Relaxed structures: TiCoAs

In TiCoAs, one Ti atom in 8 was replaced by V, Zr or Nb. All runs used one cell of 24 atoms, in which the atoms and the lattice relaxed.

TiCoAs (Pnma), relaxed in PBEsol:
{"group": "Pnma", "cell": {"a": 6.147, "b": 3.661, "c": 6.967}, "sites": [["As", "4c", 0.2383, 0.75, 0.3792], ["Co", "4c", 0.1378, 0.25, 0.5614], ["Ti", "4c", 0.0249, 0.25, 0.1837]]}

V substituting for Ti in TiCoAs (Pnma), 1 in 8, spin-polarized, relaxed in PBEsol:
24
Lattice="-6.1217 3.6553 0.0086 6.1217 3.6553 -0.0086 0.0097 -3.6553 -6.9554" pbc="T T T"
Co -2.195 0.914 -6.512
Co 3.901 0.914 -6.549
As -4.511 0.914 -6.125
As 1.605 0.914 -6.095
Ti -0.155 -0.913 -5.684
Ti -0.155 2.741 -5.684
Ti 2.913 2.751 -4.75
Ti -3.208 2.732 -4.742
As -1.453 0.914 -4.281
As 4.665 0.914 -4.336
Co 0.857 0.914 -3.889
Co 0.86 4.569 -3.915
Co -0.837 -0.924 -3.05
Co -0.837 2.752 -3.05
As -4.645 2.723 -2.621
As 1.476 2.759 -2.63
V -2.898 0.914 -2.22
Ti 3.225 0.914 -2.208
Ti 0.142 0.914 -1.292
Ti 0.17 4.569 -1.27
As -1.616 2.736 -0.853
As 4.506 2.747 -0.862
Co -3.909 2.728 -0.419
Co 2.213 2.755 -0.427

V substituting for Ti in TiCoAs (Pnma), 1 in 8, spin-polarized, relaxed in r2SCAN:
24
Lattice="-6.1773 3.6844 0.0063 6.1773 3.6844 -0.0063 0.0072 -3.6844 -6.9744" pbc="T T T"
Co 3.93 0.921 -6.563
Co -2.23 0.921 -6.526
As -4.553 0.921 -6.143
As 1.618 0.921 -6.127
Ti -0.149 -0.921 -5.691
Ti -0.149 2.763 -5.691
Ti -3.233 2.761 -4.765
Ti 2.944 2.765 -4.772
As -1.471 0.921 -4.296
As 4.711 0.921 -4.337
Co 0.838 0.921 -3.915
Co 0.87 4.605 -3.919
Co -0.842 -0.934 -3.053
Co -0.842 2.776 -3.053
As -4.691 2.756 -2.639
As 1.487 2.771 -2.646
V -2.912 0.921 -2.218
Ti 3.243 0.921 -2.205
Ti 0.136 0.921 -1.296
Ti 0.16 4.605 -1.28
As -1.628 2.763 -0.843
As 4.549 2.764 -0.849
Co -3.938 2.759 -0.428
Co 2.24 2.767 -0.434

Zr substituting for Ti in TiCoAs (Pnma), 1 in 8, relaxed in PBEsol:
24
Lattice="-6.1909 3.6811 -0.0094 6.1909 3.6811 0.0094 -0.0107 -3.6811 -6.9974" pbc="T T T"
Co -2.267 0.92 -6.581
Co 3.953 0.92 -6.541
As 1.616 0.92 -6.177
As -4.577 0.92 -6.135
Ti -0.145 -0.932 -5.704
Ti -0.145 2.772 -5.704
Ti 2.936 2.745 -4.792
Ti -3.255 2.776 -4.801
As -1.461 0.92 -4.408
As 4.713 0.92 -4.324
Co 0.836 0.92 -3.956
Co 0.839 4.601 -3.913
Co -0.864 -0.915 -3.073
Co -0.864 2.756 -3.073
As 1.432 2.72 -2.664
As -4.759 2.801 -2.673
Zr -2.949 0.92 -2.218
Ti 3.239 0.92 -2.204
Ti 0.158 0.92 -1.256
Ti 0.148 4.601 -1.295
As 4.594 2.739 -0.809
As -1.597 2.783 -0.818
Co 2.241 2.737 -0.42
Co -3.95 2.785 -0.43

Zr substituting for Ti in TiCoAs (Pnma), 1 in 8, relaxed in r2SCAN:
24
Lattice="-6.2435 3.7001 -0.0088 6.2435 3.7001 0.0088 -0.01 -3.7001 -7.0208" pbc="T T T"
Co -2.297 0.925 -6.597
Co 3.976 0.925 -6.556
As -4.617 0.925 -6.162
As 1.627 0.925 -6.206
Ti -0.14 -0.938 -5.716
Ti -0.14 2.789 -5.716
Ti -3.278 2.792 -4.825
Ti 2.966 2.758 -4.816
As -1.475 0.925 -4.418
As 4.751 0.925 -4.33
Co 0.834 0.925 -3.976
Co 0.838 4.625 -3.932
Co -0.861 -0.92 -3.076
Co -0.861 2.77 -3.076
As 1.446 2.734 -2.682
As -4.797 2.817 -2.691
Zr -2.977 0.925 -2.22
Ti 3.262 0.925 -2.205
Ti 0.156 0.925 -1.264
Ti 0.147 4.625 -1.308
As -1.608 2.798 -0.812
As 4.635 2.752 -0.804
Co 2.269 2.75 -0.427
Co -3.974 2.8 -0.436

Nb substituting for Ti in TiCoAs (Pnma), 1 in 8, relaxed in PBEsol:
24
Lattice="-6.158 3.6662 0.0026 6.158 3.6662 -0.0026 0.0029 -3.6662 -6.9829" pbc="T T T"
Co -2.229 0.917 -6.551
Co 3.925 0.917 -6.556
As -4.54 0.917 -6.138
As 1.613 0.917 -6.134
Ti -0.146 -0.929 -5.702
Ti -0.146 2.762 -5.702
Ti -3.233 2.746 -4.768
Ti 2.925 2.753 -4.77
As -1.442 0.917 -4.364
As 4.689 0.917 -4.338
Co 0.856 0.917 -3.924
Co 0.85 4.583 -3.92
Co -0.854 -0.916 -3.063
Co -0.854 2.749 -3.063
As 1.444 2.733 -2.646
As -4.714 2.767 -2.644
Nb -2.924 0.917 -2.232
Ti 3.239 0.917 -2.212
Ti 0.145 0.917 -1.272
Ti 0.173 4.583 -1.281
As 4.555 2.736 -0.835
As -1.603 2.764 -0.832
Co -3.928 2.748 -0.422
Co 2.23 2.751 -0.424

Nb substituting for Ti in TiCoAs (Pnma), 1 in 8, relaxed in r2SCAN:
24
Lattice="-6.2075 3.683 0.0042 6.2075 3.683 -0.0042 0.0048 -3.683 -7.0084" pbc="T T T"
Co -2.254 0.921 -6.568
Co 3.947 0.921 -6.574
As -4.576 0.921 -6.166
As 1.625 0.921 -6.162
Ti -0.142 -0.935 -5.718
Ti -0.142 2.777 -5.718
Ti -3.254 2.757 -4.788
Ti 2.954 2.767 -4.793
As -1.452 0.921 -4.374
As 4.727 0.921 -4.35
Co 0.856 0.921 -3.945
Co 0.849 4.604 -3.941
Co -0.85 -0.921 -3.068
Co -0.85 2.762 -3.068
As 1.458 2.744 -2.662
As -4.749 2.781 -2.658
Nb -2.951 0.921 -2.238
Ti 3.264 0.921 -2.216
Ti 0.141 0.921 -1.282
Ti 0.173 4.604 -1.292
As 4.593 2.748 -0.833
As -1.615 2.776 -0.828
Co -3.95 2.761 -0.427
Co 2.257 2.764 -0.431
